Relaxed structures from a DFT study of HCOOH adsorbed on Ru(0001) precovered with 1.9 (Cp) per nm²

They can include metastable forms and reference structures, such as a clean host or a free molecule. Learned potentials proposed many of the starting structures, and made any amorphous part.

A slab (C16H17O2Ru100), relaxed in rev-vdW-DF2 with the first 50 atoms held:
135
Lattice="13.5531 0 0 -6.7765 11.7373 0 0 0 25" pbc="T T F"
Ru 0 1.565 6
Ru 2.711 1.565 6
Ru 5.421 1.565 6
Ru 8.132 1.565 6
Ru 10.842 1.565 6
Ru -1.355 3.912 6
Ru 1.355 3.912 6
Ru 4.066 3.912 6
Ru 6.777 3.912 6
Ru 9.487 3.912 6
Ru -2.711 6.26 6
Ru 0 6.26 6
Ru 2.711 6.26 6
Ru 5.421 6.26 6
Ru 8.132 6.26 6
Ru -4.066 8.607 6
Ru -1.355 8.607 6
Ru 1.355 8.607 6
Ru 4.066 8.607 6
Ru 6.776 8.607 6
Ru -5.421 10.955 6
Ru -2.711 10.955 6
Ru 0 10.955 6
Ru 2.711 10.955 6
Ru 5.421 10.955 6
Ru 1.355 0.782 8.138
Ru 4.066 0.782 8.138
Ru 6.777 0.782 8.138
Ru 9.487 0.782 8.138
Ru 12.198 0.782 8.138
Ru 0 3.13 8.138
Ru 2.711 3.13 8.138
Ru 5.421 3.13 8.138
Ru 8.132 3.13 8.138
Ru 10.843 3.13 8.138
Ru -1.355 5.477 8.138
Ru 1.355 5.477 8.138
Ru 4.066 5.477 8.138
Ru 6.777 5.477 8.138
Ru 9.487 5.477 8.138
Ru -2.711 7.825 8.138
Ru 0 7.825 8.138
Ru 2.711 7.825 8.138
Ru 5.421 7.825 8.138
Ru 8.132 7.825 8.138
Ru -4.066 10.172 8.138
Ru -1.355 10.172 8.138
Ru 1.355 10.172 8.138
Ru 4.066 10.172 8.138
Ru 6.777 10.172 8.138
Ru 5.425 10.952 10.242
Ru 0.003 1.568 10.286
Ru 2.719 1.571 10.261
Ru 5.412 1.564 10.274
Ru 8.13 1.565 10.282
Ru 10.84 1.563 10.283
Ru -1.355 3.92 10.284
Ru 1.35 3.92 10.261
Ru 4.062 3.919 10.254
Ru 6.774 3.918 10.295
Ru 9.487 3.923 10.265
Ru -2.707 6.262 10.263
Ru 0.005 6.264 10.269
Ru 2.709 6.255 10.278
Ru 5.419 6.257 10.29
Ru 8.123 6.262 10.277
Ru -4.07 8.603 10.284
Ru -1.356 8.604 10.273
Ru 1.359 8.614 10.283
Ru 4.067 8.607 10.271
Ru 6.773 8.605 10.277
Ru -5.416 10.96 10.274
Ru -2.708 10.951 10.252
Ru -0.005 10.957 10.268
Ru 2.712 10.955 10.258
Ru 1.361 0.79 12.34
Ru 6.767 0.785 12.326
Ru 5.439 3.13 12.314
Ru 8.11 3.116 12.319
Ru 10.841 3.126 12.31
Ru 0.009 3.173 12.315
Ru 1.38 5.5 12.334
Ru 4.039 5.497 12.325
Ru -2.696 7.847 12.349
Ru 0.05 7.839 12.329
Ru 2.708 7.803 12.333
Ru 5.416 7.828 12.325
Ru 8.09 7.867 12.327
Ru 6.8 10.142 12.324
Ru -4.059 10.161 12.323
Ru -1.318 10.181 12.324
Ru 1.321 10.17 12.326
Ru 4.085 0.773 12.408
Ru 9.461 0.804 12.43
Ru 12.196 0.795 12.378
Ru 2.716 3.148 12.431
Ru -1.339 5.477 12.431
Ru 6.751 5.474 12.412
Ru 9.5 5.467 12.38
Ru 4.068 10.167 12.355
H 6.799 3.309 14.32
C 5.147 11.328 14.441
C 2.983 0.379 14.476
C 1.668 1.028 14.456
C 11.669 1.016 14.49
C 10.198 1.186 14.524
C 4.013 1.381 14.538
C 1.928 2.477 14.503
C 3.346 2.701 14.549
C 10.034 5.329 14.513
C -1.493 6.536 14.524
C -3.83 6.739 14.455
C -2.592 7.509 14.476
C 3.882 10.601 14.47
C 2.819 11.619 14.514
C -2.044 5.211 14.55
O 6.73 5.691 14.601
H 8.756 7.156 14.751
H 6.086 10.864 14.756
H -3.654 11.086 14.813
H 1.198 3.196 14.882
H -0.496 6.791 14.886
H 1.823 11.409 14.907
H 0.835 0.594 15.015
H 4.99 1.214 14.992
H 12.344 1.718 14.984
H 9.715 2.061 14.963
H 3.802 3.584 14.994
H -1.536 4.359 15.005
H 9.386 4.595 14.993
H -2.521 8.477 14.978
H 3.786 9.646 14.993
O 6.772 3.538 15.344
C 6.734 4.84 15.496
H 6.702 5.149 16.555

A slab (C16H17O2Ru100), relaxed in rev-vdW-DF2 with the first 50 atoms held:
135
Lattice="13.5531 0 0 -6.7765 11.7373 0 0 0 25" pbc="T T F"
Ru 0 1.565 6
Ru 2.711 1.565 6
Ru 5.421 1.565 6
Ru 8.132 1.565 6
Ru 10.842 1.565 6
Ru -1.355 3.912 6
Ru 1.355 3.912 6
Ru 4.066 3.912 6
Ru 6.777 3.912 6
Ru 9.487 3.912 6
Ru -2.711 6.26 6
Ru 0 6.26 6
Ru 2.711 6.26 6
Ru 5.421 6.26 6
Ru 8.132 6.26 6
Ru -4.066 8.607 6
Ru -1.355 8.607 6
Ru 1.355 8.607 6
Ru 4.066 8.607 6
Ru 6.776 8.607 6
Ru -5.421 10.955 6
Ru -2.711 10.955 6
Ru 0 10.955 6
Ru 2.711 10.955 6
Ru 5.421 10.955 6
Ru 1.355 0.782 8.138
Ru 4.066 0.782 8.138
Ru 6.777 0.782 8.138
Ru 9.487 0.782 8.138
Ru 12.198 0.782 8.138
Ru 0 3.13 8.138
Ru 2.711 3.13 8.138
Ru 5.421 3.13 8.138
Ru 8.132 3.13 8.138
Ru 10.843 3.13 8.138
Ru -1.355 5.477 8.138
Ru 1.355 5.477 8.138
Ru 4.066 5.477 8.138
Ru 6.777 5.477 8.138
Ru 9.487 5.477 8.138
Ru -2.711 7.825 8.138
Ru 0 7.825 8.138
Ru 2.711 7.825 8.138
Ru 5.421 7.825 8.138
Ru 8.132 7.825 8.138
Ru -4.066 10.172 8.138
Ru -1.355 10.172 8.138
Ru 1.355 10.172 8.138
Ru 4.066 10.172 8.138
Ru 6.777 10.172 8.138
Ru 0.004 10.95 10.238
Ru -0.005 1.564 10.273
Ru 2.708 1.566 10.283
Ru 5.417 1.564 10.281
Ru 8.127 1.571 10.281
Ru 10.851 1.569 10.258
Ru -1.364 3.916 10.282
Ru 1.354 3.914 10.282
Ru 4.069 3.916 10.267
Ru 6.775 3.919 10.284
Ru 9.473 3.919 10.255
Ru -2.708 6.256 10.28
Ru -0.001 6.255 10.267
Ru 2.702 6.265 10.263
Ru 5.428 6.263 10.258
Ru 8.132 6.26 10.27
Ru -4.063 8.612 10.289
Ru -1.354 8.607 10.28
Ru 1.348 8.608 10.292
Ru 4.063 8.605 10.283
Ru 6.772 8.606 10.271
Ru -5.429 10.96 10.269
Ru -2.708 10.956 10.263
Ru 2.712 10.962 10.282
Ru 5.425 10.954 10.253
Ru 1.346 0.787 12.329
Ru 9.495 0.778 12.34
Ru 0.039 3.109 12.314
Ru 2.679 3.13 12.318
Ru 5.427 3.124 12.313
Ru 8.129 3.171 12.323
Ru 9.473 5.502 12.326
Ru -2.766 7.831 12.322
Ru 8.171 7.838 12.322
Ru 2.708 7.869 12.325
Ru 1.387 10.144 12.325
Ru -4.103 10.175 12.326
Ru 4.073 10.166 12.317
Ru 6.808 10.184 12.323
Ru 4.035 0.805 12.434
Ru 6.768 0.787 12.368
Ru 12.21 0.772 12.432
Ru 10.841 3.137 12.373
Ru 1.393 5.448 12.351
Ru -1.405 5.481 12.378
Ru 4.066 5.465 12.361
Ru 6.787 5.48 12.443
Ru 5.436 7.844 12.351
Ru 0.011 7.857 12.427
Ru -1.368 10.176 12.359
C -0.2 6.472 14.071
H -0.097 7.672 14.28
C 9.855 2.287 14.444
C 4.266 6.762 14.444
C -0.338 11.222 14.439
C 11.266 0.416 14.523
C 9.853 0.829 14.467
C 6.276 0.926 14.482
C 4.818 1.183 14.519
C 12.091 1.59 14.546
C 11.212 2.776 14.504
C 4.516 5.341 14.502
O -1.268 5.889 14.503
C 6.592 6.463 14.541
C 5.533 7.482 14.481
C -1.64 10.576 14.478
C -2.642 11.656 14.52
C 5.984 5.163 14.552
O 1.031 5.893 14.572
H 8.993 2.893 14.745
H 3.312 7.213 14.735
H 0.576 10.706 14.748
H 4.392 2.092 14.948
H -2.071 3.735 14.948
H 7.589 6.674 14.929
H 4.803 11.187 14.919
H -3.644 11.509 14.925
H 9.082 0.267 14.998
H -0.458 1.615 14.969
H 6.988 1.572 15
H 6.453 4.283 14.995
H 3.823 4.641 14.97
H 0.76 5.037 14.974
H 5.635 8.444 14.988
H -1.798 9.626 14.993

A slab (C16H17O2Ru100), relaxed in rev-vdW-DF2 with the first 50 atoms held:
135
Lattice="13.5531 0 0 -6.7765 11.7373 0 0 0 25" pbc="T T F"
Ru 0 1.565 6
Ru 2.711 1.565 6
Ru 5.421 1.565 6
Ru 8.132 1.565 6
Ru 10.842 1.565 6
Ru -1.355 3.912 6
Ru 1.355 3.912 6
Ru 4.066 3.912 6
Ru 6.777 3.912 6
Ru 9.487 3.912 6
Ru -2.711 6.26 6
Ru 0 6.26 6
Ru 2.711 6.26 6
Ru 5.421 6.26 6
Ru 8.132 6.26 6
Ru -4.066 8.607 6
Ru -1.355 8.607 6
Ru 1.355 8.607 6
Ru 4.066 8.607 6
Ru 6.776 8.607 6
Ru -5.421 10.955 6
Ru -2.711 10.955 6
Ru 0 10.955 6
Ru 2.711 10.955 6
Ru 5.421 10.955 6
Ru 1.355 0.782 8.138
Ru 4.066 0.782 8.138
Ru 6.777 0.782 8.138
Ru 9.487 0.782 8.138
Ru 12.198 0.782 8.138
Ru 0 3.13 8.138
Ru 2.711 3.13 8.138
Ru 5.421 3.13 8.138
Ru 8.132 3.13 8.138
Ru 10.843 3.13 8.138
Ru -1.355 5.477 8.138
Ru 1.355 5.477 8.138
Ru 4.066 5.477 8.138
Ru 6.777 5.477 8.138
Ru 9.487 5.477 8.138
Ru -2.711 7.825 8.138
Ru 0 7.825 8.138
Ru 2.711 7.825 8.138
Ru 5.421 7.825 8.138
Ru 8.132 7.825 8.138
Ru -4.066 10.172 8.138
Ru -1.355 10.172 8.138
Ru 1.355 10.172 8.138
Ru 4.066 10.172 8.138
Ru 6.777 10.172 8.138
Ru -1.352 8.601 10.249
Ru -2.715 10.953 10.249
Ru 0.004 10.956 10.249
Ru 0 1.57 10.275
Ru 2.712 1.565 10.283
Ru 5.42 1.559 10.287
Ru 8.135 1.558 10.29
Ru 10.843 1.566 10.262
Ru -1.351 3.923 10.273
Ru 1.36 3.92 10.277
Ru 4.065 3.913 10.268
Ru 6.773 3.919 10.289
Ru 9.494 3.912 10.264
Ru -2.707 6.259 10.288
Ru -0.001 6.261 10.289
Ru 2.709 6.256 10.271
Ru 5.419 6.264 10.261
Ru 8.138 6.264 10.267
Ru -4.06 8.611 10.284
Ru 1.352 8.607 10.287
Ru 4.074 8.602 10.285
Ru 6.781 8.61 10.268
Ru -5.425 10.959 10.264
Ru 2.713 10.956 10.272
Ru 5.423 10.954 10.26
Ru 1.357 0.781 12.323
Ru 12.223 0.76 12.343
Ru 0.053 3.14 12.326
Ru 2.67 3.138 12.324
Ru 5.414 3.12 12.314
Ru 8.133 3.156 12.308
Ru 1.363 5.476 12.332
Ru 9.486 5.49 12.327
Ru -2.73 7.831 12.323
Ru 0.023 7.831 12.324
Ru 2.665 7.84 12.325
Ru 8.182 7.847 12.337
Ru 1.369 10.147 12.323
Ru -4.103 10.162 12.332
Ru -1.355 10.158 12.348
Ru 4.048 10.152 12.325
Ru 6.81 10.184 12.325
Ru 4.042 0.794 12.408
Ru 6.78 0.795 12.416
Ru 9.511 0.793 12.419
Ru 10.829 3.138 12.371
Ru -1.351 5.511 12.406
Ru 4.057 5.471 12.436
Ru 6.79 5.47 12.368
Ru 5.414 7.845 12.364
H -3.193 6.62 14.348
C 11.905 2.289 14.442
C 10.567 0.368 14.519
C 11.955 0.835 14.478
C 4.62 1.112 14.515
C 6.101 1.173 14.513
C 9.69 1.505 14.541
C 10.527 2.724 14.505
C 4.887 5.136 14.543
C 6.339 5.408 14.5
C 4.191 6.39 14.54
C 6.492 6.848 14.454
C 5.185 7.478 14.492
C -1.326 10.627 14.461
C -2.531 11.46 14.479
C -0.184 11.555 14.481
O -1.131 5.409 14.589
H -0.801 2.923 14.724
H 7.411 7.363 14.751
H -3.498 11.087 14.826
H 3.185 6.528 14.935
H 3.511 11.112 14.879
H 0.795 11.251 14.857
H 12.774 0.291 14.951
H 8.709 1.492 15.014
H 3.998 1.881 14.977
H 6.642 2.004 14.97
H 10.214 3.649 14.991
H 4.47 4.221 14.965
H 7.069 4.766 14.998
H 5.019 8.437 14.988
H -1.291 9.678 15.003
O -2.977 6.498 15.363
C -1.849 5.847 15.496
H -1.556 5.704 16.55

A slab (C16H17O2Ru100), relaxed in rev-vdW-DF2 with the first 50 atoms held:
135
Lattice="13.5531 0 0 -6.7765 11.7373 0 0 0 25" pbc="T T F"
Ru 0 1.565 6
Ru 2.711 1.565 6
Ru 5.421 1.565 6
Ru 8.132 1.565 6
Ru 10.842 1.565 6
Ru -1.355 3.912 6
Ru 1.355 3.912 6
Ru 4.066 3.912 6
Ru 6.777 3.912 6
Ru 9.487 3.912 6
Ru -2.711 6.26 6
Ru 0 6.26 6
Ru 2.711 6.26 6
Ru 5.421 6.26 6
Ru 8.132 6.26 6
Ru -4.066 8.607 6
Ru -1.355 8.607 6
Ru 1.355 8.607 6
Ru 4.066 8.607 6
Ru 6.776 8.607 6
Ru -5.421 10.955 6
Ru -2.711 10.955 6
Ru 0 10.955 6
Ru 2.711 10.955 6
Ru 5.421 10.955 6
Ru 1.355 0.782 8.138
Ru 4.066 0.782 8.138
Ru 6.777 0.782 8.138
Ru 9.487 0.782 8.138
Ru 12.198 0.782 8.138
Ru 0 3.13 8.138
Ru 2.711 3.13 8.138
Ru 5.421 3.13 8.138
Ru 8.132 3.13 8.138
Ru 10.843 3.13 8.138
Ru -1.355 5.477 8.138
Ru 1.355 5.477 8.138
Ru 4.066 5.477 8.138
Ru 6.777 5.477 8.138
Ru 9.487 5.477 8.138
Ru -2.711 7.825 8.138
Ru 0 7.825 8.138
Ru 2.711 7.825 8.138
Ru 5.421 7.825 8.138
Ru 8.132 7.825 8.138
Ru -4.066 10.172 8.138
Ru -1.355 10.172 8.138
Ru 1.355 10.172 8.138
Ru 4.066 10.172 8.138
Ru 6.777 10.172 8.138
Ru -0.006 1.569 10.29
Ru 2.716 1.56 10.29
Ru 5.427 1.567 10.273
Ru 8.144 1.563 10.287
Ru 10.836 1.568 10.261
Ru -1.351 3.921 10.253
Ru 1.353 3.919 10.283
Ru 4.066 3.923 10.257
Ru 6.777 3.917 10.293
Ru 9.493 3.915 10.26
Ru -2.713 6.255 10.284
Ru -0.004 6.261 10.274
Ru 2.708 6.256 10.264
Ru 5.428 6.259 10.277
Ru 8.134 6.259 10.291
Ru -4.072 8.612 10.275
Ru -1.36 8.62 10.287
Ru 1.354 8.61 10.267
Ru 4.072 8.601 10.284
Ru 6.783 8.607 10.277
Ru 2.711 10.948 10.258
Ru -5.426 10.953 10.253
Ru -2.712 10.95 10.261
Ru 0.009 10.956 10.257
Ru 5.418 10.953 10.274
Ru 1.34 0.791 12.319
Ru 6.806 0.793 12.33
Ru 12.213 0.776 12.344
Ru 0.016 3.147 12.325
Ru 2.696 3.109 12.315
Ru 5.431 3.121 12.323
Ru 8.104 3.13 12.316
Ru -1.377 5.496 12.33
Ru 9.512 5.491 12.33
Ru -2.714 7.779 12.325
Ru -0.029 7.825 12.318
Ru 8.128 7.835 12.331
Ru 5.459 7.866 12.329
Ru 6.773 10.138 12.325
Ru 1.352 10.17 12.322
Ru 4.063 10.152 12.327
Ru 4.067 0.799 12.357
Ru 9.473 0.777 12.407
Ru 10.845 3.144 12.427
Ru 1.344 5.474 12.437
Ru 4.058 5.456 12.374
Ru 6.808 5.466 12.411
Ru 2.692 7.844 12.353
Ru -4.085 10.169 12.434
Ru -1.348 10.159 12.381
H 6.783 3.328 14.317
C 3.826 6.766 14.45
C 10.708 0.352 14.474
C 3.86 0.479 14.491
C 12.005 1.02 14.472
C 9.658 1.34 14.532
C 11.729 2.462 14.509
C 3.567 5.345 14.507
C 1.499 6.476 14.539
C 2.563 7.49 14.482
C -3.318 9.888 14.548
C -1.856 10.096 14.506
C -3.954 11.174 14.533
C -1.638 11.526 14.46
C 10.31 2.668 14.552
C 2.1 5.175 14.555
O 6.842 5.706 14.602
H 4.781 7.217 14.737
H 6.077 0.265 14.761
H 3.803 11.051 14.793
H -1.096 3.193 14.865
H 0.498 6.688 14.917
H -4.958 11.356 14.919
H 12.872 0.586 14.977
H 8.699 1.159 15.019
H 3.735 1.445 14.985
H 9.844 3.545 15.001
H 1.628 4.291 14.986
H 4.241 4.632 14.982
H 2.463 8.456 14.982
H -3.773 8.99 14.966
H -1.159 9.414 14.996
O 6.834 3.552 15.342
C 6.863 4.853 15.497
H 6.915 5.161 16.556
